Relaxed point defects in PoCa15S14 (P63/mmc)

Each is one defect in a periodic cell, named by the atoms that it adds and removes. Nearby atoms may have rearranged, and its site needn't be the most stable one. Unless it was free, the lattice is the bulk crystal's, which may come from another functional.

One S vacancy (Ca210Po14S195), relaxed in r2SCAN:
419
Lattice="-10.1572 -3.5185 0 8.1257 -7.0371 0 0 0 99.8475" pbc="T T T"
Ca -4.063 -7.037 0.001
Ca 0 -7.037 0.001
Ca 4.063 -7.037 0.001
Ca -6.094 -3.519 0.001
Ca -2.031 -3.519 0.001
Ca 2.031 -3.519 0.001
Ca 0 0 0.001
S -2.031 -8.21 1.636
S 2.031 -8.21 1.636
S -8.126 -4.691 1.636
S -4.063 -4.691 1.636
S 0 -4.691 1.636
S 4.063 -4.691 1.636
S -2.031 -1.173 1.636
Ca 0 -9.383 3.27
Ca -6.094 -5.864 3.27
Ca -2.031 -5.864 3.27
Ca 2.031 -5.864 3.27
Ca 6.094 -5.864 3.27
Ca -4.063 -2.346 3.27
Ca 0 -2.346 3.27
S -4.063 -7.037 4.905
S 0 -7.037 4.905
S 4.063 -7.037 4.905
S -6.094 -3.519 4.905
S -2.031 -3.519 4.905
S 2.031 -3.519 4.904
S 0 0 4.905
Ca -2.031 -8.21 6.539
Ca 2.031 -8.21 6.539
Ca -8.126 -4.691 6.539
Ca -4.063 -4.691 6.539
Ca 0 -4.691 6.539
Ca 4.063 -4.691 6.539
Ca -2.031 -1.173 6.539
S 0 -9.383 8.174
S -6.094 -5.864 8.174
S -2.031 -5.864 8.174
S 2.031 -5.864 8.174
S 6.094 -5.864 8.174
S -4.063 -2.346 8.174
S 0 -2.346 8.174
Ca -4.063 -7.037 9.808
Ca 0 -7.037 9.808
Ca 4.063 -7.037 9.808
Ca -6.094 -3.519 9.808
Ca -2.031 -3.519 9.808
Ca 2.031 -3.519 9.808
Ca 0 0 9.808
S -2.031 -8.21 11.442
S 2.031 -8.21 11.443
S -8.126 -4.691 11.443
S -4.063 -4.692 11.443
S 0 -4.691 11.443
S 4.063 -4.691 11.443
S -2.031 -1.173 11.443
Ca 0 -9.383 13.077
Ca -6.094 -5.865 13.077
Ca -2.032 -5.864 13.077
Ca 2.031 -5.864 13.077
Ca 6.094 -5.864 13.077
Ca -4.063 -2.346 13.077
Ca 0 -2.346 13.077
S -4.063 -7.038 14.712
S -0.001 -7.037 14.712
S 4.063 -7.037 14.712
S -6.094 -3.519 14.712
S -2.031 -3.519 14.712
S 2.031 -3.519 14.712
S 0 0 14.712
Ca -2.031 -8.21 16.347
Ca 2.031 -8.21 16.345
Ca -8.125 -4.691 16.346
Ca -4.062 -4.692 16.345
Ca -0.001 -4.691 16.346
Ca 4.063 -4.692 16.346
Ca -2.031 -1.172 16.345
S -0.003 -9.381 17.984
S -6.091 -5.866 17.981
S -2.032 -5.868 17.984
S 2.028 -5.866 17.981
S 6.097 -5.863 17.984
S -4.063 -2.346 17.977
S 0 -2.342 17.981
Ca -4.064 -7.037 19.615
Ca 0 -7.036 19.615
Ca 4.063 -7.037 19.612
Ca -6.094 -3.518 19.612
Ca -2.032 -3.518 19.612
Ca 2.031 -3.519 19.612
Ca 0.001 -0.001 19.615
S 2.029 -8.211 21.245
S -8.124 -4.69 21.245
S -4.061 -4.693 21.245
S -0.002 -4.691 21.245
S 4.063 -4.694 21.245
S -2.031 -1.17 21.245
Ca -0.003 -9.381 22.863
Ca -6.09 -5.868 22.866
Ca -2.031 -5.868 22.863
Ca 2.027 -5.866 22.866
Ca 6.097 -5.862 22.863
Ca -4.063 -2.346 22.865
Ca 0.001 -2.341 22.866
Po -2.032 -10.552 24.958
Po -4.06 -7.038 24.958
Po -0.003 -7.039 24.958
Po 4.066 -7.035 24.954
Po -6.098 -3.517 24.954
Po -2.031 -3.522 24.954
Po 2.031 -3.519 24.958
Ca -4.063 -2.346 27.05
Ca -0.001 -9.382 27.053
Ca -6.094 -5.864 27.052
Ca -2.031 -5.866 27.053
Ca 2.032 -5.865 27.052
Ca 6.095 -5.863 27.053
Ca -0.001 -2.346 27.052
S -2.031 -8.21 28.676
S 2.032 -8.21 28.673
S -8.126 -4.692 28.674
S -4.063 -4.691 28.673
S 0 -4.691 28.674
S 4.062 -4.691 28.674
S -2.032 -1.173 28.673
Ca -4.063 -7.037 30.311
Ca 0 -7.037 30.311
Ca 4.063 -7.037 30.31
Ca -6.094 -3.519 30.31
Ca -2.031 -3.519 30.31
Ca 2.031 -3.519 30.311
Ca 0 0 30.311
S 0 -9.383 31.945
S -6.094 -5.864 31.945
S -2.031 -5.864 31.945
S 2.032 -5.864 31.945
S 6.094 -5.864 31.945
S -4.063 -2.346 31.945
S 0 -2.346 31.945
Ca -2.031 -8.21 33.579
Ca 2.031 -8.21 33.579
Ca -8.126 -4.691 33.579
Ca -4.063 -4.691 33.579
Ca 0 -4.691 33.579
Ca 4.063 -4.691 33.579
Ca -2.032 -1.173 33.579
S -4.063 -7.037 35.214
S 0 -7.037 35.214
S 4.063 -7.037 35.214
S -6.094 -3.519 35.214
S -2.031 -3.519 35.214
S 2.031 -3.519 35.214
S 0 0 35.214
Ca 0 -9.383 36.848
Ca -6.094 -5.864 36.848
Ca -2.031 -5.864 36.848
Ca 2.031 -5.864 36.848
Ca 6.094 -5.864 36.848
Ca -4.063 -2.346 36.848
Ca 0 -2.346 36.848
S -2.031 -8.21 38.483
S 2.031 -8.21 38.483
S -8.126 -4.691 38.483
S -4.063 -4.691 38.483
S 0 -4.691 38.483
S 4.063 -4.691 38.483
S -2.031 -1.173 38.483
Ca -4.063 -7.037 40.117
Ca 0 -7.037 40.117
Ca 4.063 -7.037 40.117
Ca -6.094 -3.519 40.117
Ca -2.031 -3.519 40.117
Ca 2.031 -3.519 40.117
Ca 0 0 40.117
S 0 -9.383 41.751
S -6.094 -5.864 41.751
S -2.031 -5.864 41.751
S 2.031 -5.864 41.751
S 6.094 -5.864 41.751
S -4.063 -2.346 41.751
S 0 -2.346 41.751
Ca -2.031 -8.21 43.386
Ca 2.031 -8.21 43.386
Ca -8.126 -4.691 43.386
Ca -4.063 -4.691 43.386
Ca 0 -4.691 43.386
Ca 4.063 -4.691 43.386
Ca -2.031 -1.173 43.386
S -4.063 -7.037 45.02
S 0 -7.037 45.02
S 4.063 -7.037 45.02
S -6.094 -3.519 45.02
S -2.031 -3.519 45.02
S 2.031 -3.519 45.02
S 0 0 45.02
Ca 0 -9.383 46.655
Ca -6.094 -5.864 46.655
Ca -2.031 -5.864 46.655
Ca 2.031 -5.864 46.655
Ca 6.094 -5.864 46.655
Ca -4.063 -2.346 46.655
Ca 0 -2.346 46.655
S -2.031 -8.21 48.289
S 2.031 -8.21 48.289
S -8.126 -4.691 48.289
S -4.063 -4.691 48.289
S 0 -4.691 48.289
S 4.063 -4.691 48.289
S -2.031 -1.173 48.289
Ca -4.063 -7.037 49.923
Ca 0 -7.037 49.923
Ca 4.063 -7.037 49.923
Ca -6.094 -3.519 49.923
Ca -2.031 -3.519 49.923
Ca 2.031 -3.519 49.923
Ca 0 0 49.923
S 0 -9.383 51.558
S -6.094 -5.864 51.558
S -2.031 -5.864 51.558
S 2.031 -5.864 51.558
S 6.094 -5.864 51.558
S -4.063 -2.346 51.558
S 0 -2.346 51.558
Ca -2.031 -8.21 53.192
Ca 2.031 -8.21 53.192
Ca -8.126 -4.691 53.192
Ca -4.063 -4.691 53.192
Ca 0 -4.691 53.192
Ca 4.063 -4.691 53.192
Ca -2.031 -1.173 53.192
S -4.063 -7.037 54.826
S 0 -7.037 54.826
S 4.063 -7.037 54.826
S -6.094 -3.519 54.826
S -2.031 -3.519 54.826
S 2.031 -3.519 54.826
S 0 0 54.826
Ca 0 -9.383 56.461
Ca -6.094 -5.864 56.461
Ca -2.031 -5.864 56.461
Ca 2.031 -5.864 56.461
Ca 6.094 -5.864 56.461
Ca -4.063 -2.346 56.461
Ca 0 -2.346 56.461
S -2.031 -8.21 58.095
S 2.031 -8.21 58.095
S -8.126 -4.691 58.095
S -4.063 -4.691 58.095
S 0 -4.691 58.095
S 4.063 -4.691 58.095
S -2.031 -1.173 58.095
Ca -4.063 -7.037 59.729
Ca 0 -7.037 59.729
Ca 4.063 -7.037 59.729
Ca -6.094 -3.519 59.729
Ca -2.031 -3.519 59.729
Ca 2.031 -3.519 59.729
Ca 0 0 59.729
S 0 -9.383 61.363
S -6.094 -5.864 61.363
S -2.031 -5.864 61.363
S 2.031 -5.864 61.363
S 6.094 -5.864 61.363
S -4.063 -2.346 61.363
S 0 -2.346 61.363
Ca -2.031 -8.21 62.998
Ca 2.031 -8.21 62.998
Ca -8.126 -4.691 62.998
Ca -4.063 -4.691 62.998
Ca 0 -4.691 62.998
Ca 4.063 -4.691 62.998
Ca -2.031 -1.173 62.998
S -4.063 -7.037 64.632
S 0 -7.037 64.632
S 4.063 -7.037 64.632
S -6.094 -3.519 64.632
S -2.031 -3.519 64.632
S 2.031 -3.519 64.632
S 0 0 64.632
Ca 0 -9.383 66.266
Ca -6.094 -5.864 66.266
Ca -2.031 -5.864 66.266
Ca 2.031 -5.864 66.266
Ca 6.094 -5.864 66.266
Ca -4.063 -2.346 66.266
Ca 0 -2.346 66.266
S -2.031 -8.21 67.901
S 2.031 -8.21 67.901
S -8.126 -4.691 67.901
S -4.063 -4.691 67.901
S 0 -4.691 67.901
S 4.063 -4.691 67.901
S -2.031 -1.173 67.901
Ca -4.063 -7.037 69.534
Ca 0 -7.037 69.534
Ca 4.063 -7.037 69.534
Ca -6.094 -3.519 69.534
Ca -2.031 -3.519 69.534
Ca 2.031 -3.519 69.534
Ca 0 0 69.534
S 0 -9.383 71.171
S -6.094 -5.864 71.171
S -2.031 -5.864 71.171
S 2.031 -5.864 71.171
S 6.094 -5.864 71.171
S -4.063 -2.346 71.171
S 0 -2.346 71.171
Ca -2.031 -8.21 72.792
Ca 2.031 -8.21 72.792
Ca -8.126 -4.691 72.792
Ca -4.063 -4.691 72.792
Ca 0 -4.691 72.792
Ca 4.063 -4.691 72.792
Ca -2.031 -1.173 72.792
Po -4.063 -7.037 74.886
Po 0 -7.037 74.886
Po 4.063 -7.037 74.886
Po -6.094 -3.519 74.886
Po -2.031 -3.519 74.886
Po 2.031 -3.519 74.886
Po 0 0 74.886
Ca -2.031 -8.21 76.979
Ca 2.031 -8.21 76.979
Ca -8.126 -4.691 76.979
Ca -4.063 -4.691 76.979
Ca 0 -4.691 76.979
Ca 4.063 -4.691 76.979
Ca -2.031 -1.173 76.979
S 0 -9.383 78.601
S -6.094 -5.864 78.601
S -2.031 -5.864 78.601
S 2.031 -5.864 78.601
S 6.094 -5.864 78.601
S -4.063 -2.346 78.601
S 0 -2.346 78.601
Ca -4.063 -7.037 80.237
Ca 0 -7.037 80.237
Ca 4.063 -7.037 80.237
Ca -6.094 -3.519 80.237
Ca -2.031 -3.519 80.237
Ca 2.031 -3.519 80.237
Ca 0 0 80.237
S -2.031 -8.21 81.871
S 2.031 -8.21 81.871
S -8.126 -4.691 81.871
S -4.063 -4.691 81.871
S 0 -4.691 81.871
S 4.063 -4.691 81.871
S -2.031 -1.173 81.871
Ca 0 -9.383 83.505
Ca -6.094 -5.864 83.505
Ca -2.031 -5.864 83.505
Ca 2.031 -5.864 83.505
Ca 6.094 -5.864 83.505
Ca -4.063 -2.346 83.505
Ca 0 -2.346 83.505
S -4.063 -7.037 85.139
S 0 -7.037 85.139
S 4.063 -7.037 85.139
S -6.094 -3.519 85.139
S -2.031 -3.519 85.139
S 2.031 -3.519 85.139
S 0 0 85.139
Ca -2.031 -8.21 86.774
Ca 2.031 -8.21 86.774
Ca -8.126 -4.691 86.774
Ca -4.063 -4.691 86.774
Ca 0 -4.691 86.774
Ca 4.063 -4.691 86.774
Ca -2.031 -1.173 86.774
S 0 -9.383 88.408
S -6.094 -5.864 88.408
S -2.031 -5.864 88.408
S 2.031 -5.864 88.408
S 6.094 -5.864 88.408
S -4.063 -2.346 88.408
S 0 -2.346 88.408
Ca -4.063 -7.037 90.042
Ca 0 -7.037 90.042
Ca 4.063 -7.037 90.042
Ca -6.094 -3.519 90.042
Ca -2.031 -3.519 90.042
Ca 2.031 -3.519 90.042
Ca 0 0 90.042
S -2.031 -8.21 91.677
S 2.031 -8.21 91.677
S -8.126 -4.691 91.677
S -4.063 -4.691 91.677
S 0 -4.691 91.677
S 4.063 -4.691 91.677
S -2.031 -1.173 91.677
Ca 0 -9.383 93.311
Ca -6.094 -5.864 93.311
Ca -2.031 -5.864 93.311
Ca 2.031 -5.864 93.311
Ca 6.094 -5.864 93.311
Ca -4.063 -2.346 93.311
Ca 0 -2.346 93.311
S -4.063 -7.037 94.945
S 0 -7.037 94.945
S 4.063 -7.037 94.945
S -6.094 -3.519 94.945
S -2.031 -3.519 94.945
S 2.031 -3.519 94.945
S 0 0 94.945
Ca -2.031 -8.21 96.58
Ca 2.031 -8.21 96.58
Ca -8.126 -4.691 96.58
Ca -4.063 -4.691 96.58
Ca 0 -4.691 96.58
Ca 4.063 -4.691 96.58
Ca -2.031 -1.173 96.58
S 0 -9.383 98.214
S -6.094 -5.864 98.214
S -2.031 -5.864 98.214
S 2.031 -5.864 98.214
S 6.094 -5.864 98.214
S -4.063 -2.346 98.214
S 0 -2.346 98.214
